Relaxed crystal structures

LiBa2Ag16 (R3m), relaxed in r2SCAN:
{"group": "R3m", "cell": {"a": 9.76, "c": 14.265}, "sites": [["Li", "3a", 0, 0, 0], ["Ba", "3a", 0, 0, 0.2554], ["Ba", "3a", 0, 0, 0.5726], ["Ag", "3a", 0, 0, 0.8167], ["Ag", "9b", 0.1653, 0.8347, 0.0894], ["Ag", "9b", 0.1669, 0.8331, 0.7449], ["Ag", "9b", 0.1683, 0.8317, 0.4006], ["Ag", "18c", 0, 0.2934, 0.9115]]}

Li4Ag11Al (I4/mmm), relaxed in r2SCAN:
{"group": "I4/mmm", "cell": {"a": 8.178, "c": 7.825}, "sites": [["Al", "2a", 0, 0, 0], ["Li", "8h", 0.2562, 0.2562, 0], ["Ag", "2b", 0, 0, 0.5], ["Ag", "4c", 0, 0.5, 0], ["Ag", "16n", 0, 0.2479, 0.2407]]}

LiScAg2 (Fm-3m), relaxed in r2SCAN:
{"group": "Fm-3m", "cell": {"a": 6.609}, "sites": [["Sc", "4a", 0, 0, 0], ["Li", "4b", 0.5, 0.5, 0.5], ["Ag", "8c", 0.25, 0.25, 0.25]]}

Li4Ag9Te2 (P-3), relaxed in r2SCAN:
{"group": "P-3", "cell": {"a": 4.922, "c": 14.688}, "sites": [["Ag", "1a", 0, 0, 0], ["Ag", "2d", "1/3", "2/3", -0.0018], ["Ag", "6g", 0.3331, -0.0006, 0.1632], ["Te", "2d", "1/3", "2/3", 0.3749], ["Li", "2c", 0, 0, 0.3265], ["Li", "2d", "1/3", "2/3", 0.5686]]}

Li2Ag11Te2 (P-3), relaxed in r2SCAN:
{"group": "P-3", "cell": {"a": 4.945, "c": 14.463}, "sites": [["Ag", "1a", 0, 0, 0], ["Ag", "2d", "1/3", "2/3", -0.0012], ["Ag", "6g", 0.3347, 0.0004, 0.165], ["Te", "2d", "1/3", "2/3", 0.381], ["Ag", "2c", 0, 0, 0.3261], ["Li", "2d", "1/3", "2/3", 0.5783]]}

Li3Ag9Te2 (P21/m), relaxed in r2SCAN:
{"group": "P2_1/m", "cell": {"a": 4.786, "b": 4.689, "c": 25.357, "beta": 91.37}, "sites": [["Ag", "2e", 0.186, 0.25, -0.0001], ["Ag", "2e", 0.6923, 0.25, 0.0605], ["Ag", "2e", 0.1992, 0.25, 0.1207], ["Ag", "2e", 0.7056, 0.25, 0.1799], ["Ag", "2e", 0.2149, 0.25, 0.2414], ["Ag", "2e", 0.6802, 0.25, 0.9406], ["Ag", "2e", 0.1766, 0.25, 0.8788], ["Ag", "2e", 0.6715, 0.25, 0.8195], ["Ag", "2e", 0.1633, 0.25, 0.7579], ["Te", "2e", 0.7196, 0.25, 0.3131], ["Te", "2e", 0.7586, 0.25, 0.5633], ["Li", "2e", 0.2262, 0.25, 0.373], ["Li", "2e", 0.2656, 0.25, 0.6258], ["Li", "2e", 0.2506, 0.25, 0.5003]]}

Li2Ag9Te2 (P-4m2), relaxed in r2SCAN:
{"group": "P-4m2", "cell": {"a": 4.265, "c": 29.671}, "sites": [["Li", "1a", 0, 0, 0], ["Li", "1b", 0.5, 0.5, 0], ["Te", "2g", 0, 0.5, 0.059], ["Li", "2e", 0, 0, 0.1143], ["Te", "2g", 0, 0.5, 0.8223], ["Ag", "2e", 0, 0, 0.2396], ["Ag", "2f", 0.5, 0.5, 0.2383], ["Ag", "2g", 0, 0.5, 0.3053], ["Ag", "2g", 0, 0.5, 0.696], ["Ag", "2e", 0, 0, 0.3694], ["Ag", "2f", 0.5, 0.5, 0.3695], ["Ag", "2g", 0, 0.5, 0.435], ["Ag", "2g", 0, 0.5, 0.5658], ["Ag", "1c", 0.5, 0.5, 0.5], ["Ag", "1d", 0, 0, 0.5]]}

LiAg3Te2 (P21/c), relaxed in r2SCAN:
{"group": "P2_1/c", "cell": {"a": 13.771, "b": 4.503, "c": 8.842, "beta": 91.83}, "sites": [["Li", "4e", 0.0027, 0.1822, 0.3687], ["Te", "4e", 0.1229, 0.1608, 0.1224], ["Ag", "4e", 0.1782, 0.8843, 0.8339], ["Ag", "4e", 0.5105, 0.1176, 0.8539], ["Te", "4e", 0.6363, 0.1454, 0.5997], ["Ag", "4e", 0.6712, 0.8126, 0.3305]]}

Li3Ag9Te2 (P-3), relaxed in r2SCAN:
{"group": "P-3", "cell": {"a": 4.968, "c": 27.332}, "sites": [["Ag", "6g", 0.6673, 0.0001, 0.0437], ["Ag", "2c", 0, 0, 0.1306], ["Ag", "2d", "1/3", "2/3", 0.132], ["Ag", "2d", "1/3", "2/3", 0.8679], ["Ag", "6g", 0.3367, -0.0004, 0.2185], ["Te", "2c", 0, 0, 0.3044], ["Te", "2d", "1/3", "2/3", 0.433], ["Li", "2d", "1/3", "2/3", 0.3265], ["Li", "2c", 0, 0, 0.4068], ["Li", "2d", "1/3", "2/3", 0.5355]]}

Li8Ag24Po5 (P-3), relaxed in r2SCAN:
{"group": "P-3", "cell": {"a": 4.993, "c": 36.401}, "sites": [["Ag", "6g", 0.6672, 0.0021, 0.0328], ["Ag", "2c", 0, 0, 0.098], ["Ag", "2d", "1/3", "2/3", 0.0977], ["Ag", "2d", "1/3", "2/3", 0.9009], ["Ag", "6g", 0.3306, -0.0032, 0.1638], ["Ag", "6g", 0.6655, -0.0064, 0.2287], ["Po", "1b", 0, 0, 0.5], ["Po", "2d", "1/3", "2/3", 0.3954], ["Po", "2d", "1/3", "2/3", 0.7041], ["Li", "2c", 0, 0, 0.4209], ["Li", "2d", "1/3", "2/3", 0.475], ["Li", "2d", "1/3", "2/3", 0.3119], ["Li", "2d", "1/3", "2/3", 0.6243]]}

Li5Ag15Po3 (P-3), relaxed in r2SCAN:
{"group": "P-3", "cell": {"a": 4.991, "c": 45.06}, "sites": [["Ag", "6g", 0.6664, -0.001, 0.0266], ["Ag", "6g", 0.3347, 0.0014, 0.0798], ["Ag", "2c", 0, 0, 0.1327], ["Ag", "2d", "1/3", "2/3", 0.1327], ["Ag", "2d", "1/3", "2/3", 0.8665], ["Ag", "6g", 0.6667, -0.0027, 0.186], ["Ag", "6g", 0.3265, -0.0064, 0.2385], ["Po", "2d", "1/3", "2/3", 0.458], ["Po", "2c", 0, 0, 0.3734], ["Po", "2d", "1/3", "2/3", 0.7073], ["Li", "2d", "1/3", "2/3", 0.5221], ["Li", "2d", "1/3", "2/3", 0.394], ["Li", "2c", 0, 0, 0.4378], ["Li", "2c", 0, 0, 0.3061], ["Li", "2d", "1/3", "2/3", 0.6431]]}

Ag5Ga (P-62m), relaxed in r2SCAN:
{"group": "P-62m", "cell": {"a": 4.995, "c": 4.728}, "sites": [["Ga", "1a", 0, 0, 0], ["Ag", "2c", "1/3", "2/3", 0], ["Ag", "3g", 0.3277, 0, 0.5]]}

Li12Ag36Po5Te2 (P-3), relaxed in r2SCAN:
{"group": "P-3", "cell": {"a": 4.984, "c": 53.47}, "sites": [["Ag", "6g", 0.6667, 0, 0.0223], ["Ag", "2c", 0, 0, 0.0668], ["Ag", "2d", "1/3", "2/3", 0.0669], ["Ag", "2d", "1/3", "2/3", 0.9331], ["Ag", "6g", 0.3323, 0, 0.1116], ["Ag", "6g", 0.6659, -0.0001, 0.1562], ["Ag", "2c", 0, 0, 0.2004], ["Ag", "2d", "1/3", "2/3", 0.2012], ["Ag", "2d", "1/3", "2/3", 0.7989], ["Ag", "6g", 0.3376, 0.0004, 0.2452], ["Po", "1b", 0, 0, 0.5], ["Po", "2d", "1/3", "2/3", 0.4288], ["Te", "2d", "1/3", "2/3", 0.6414], ["Po", "2c", 0, 0, 0.2911], ["Li", "2c", 0, 0, 0.4458], ["Li", "2d", "1/3", "2/3", 0.483], ["Li", "2d", "1/3", "2/3", 0.3748], ["Li", "2d", "1/3", "2/3", 0.5887], ["Li", "2d", "1/3", "2/3", 0.6965], ["Li", "2c", 0, 0, 0.3455]]}
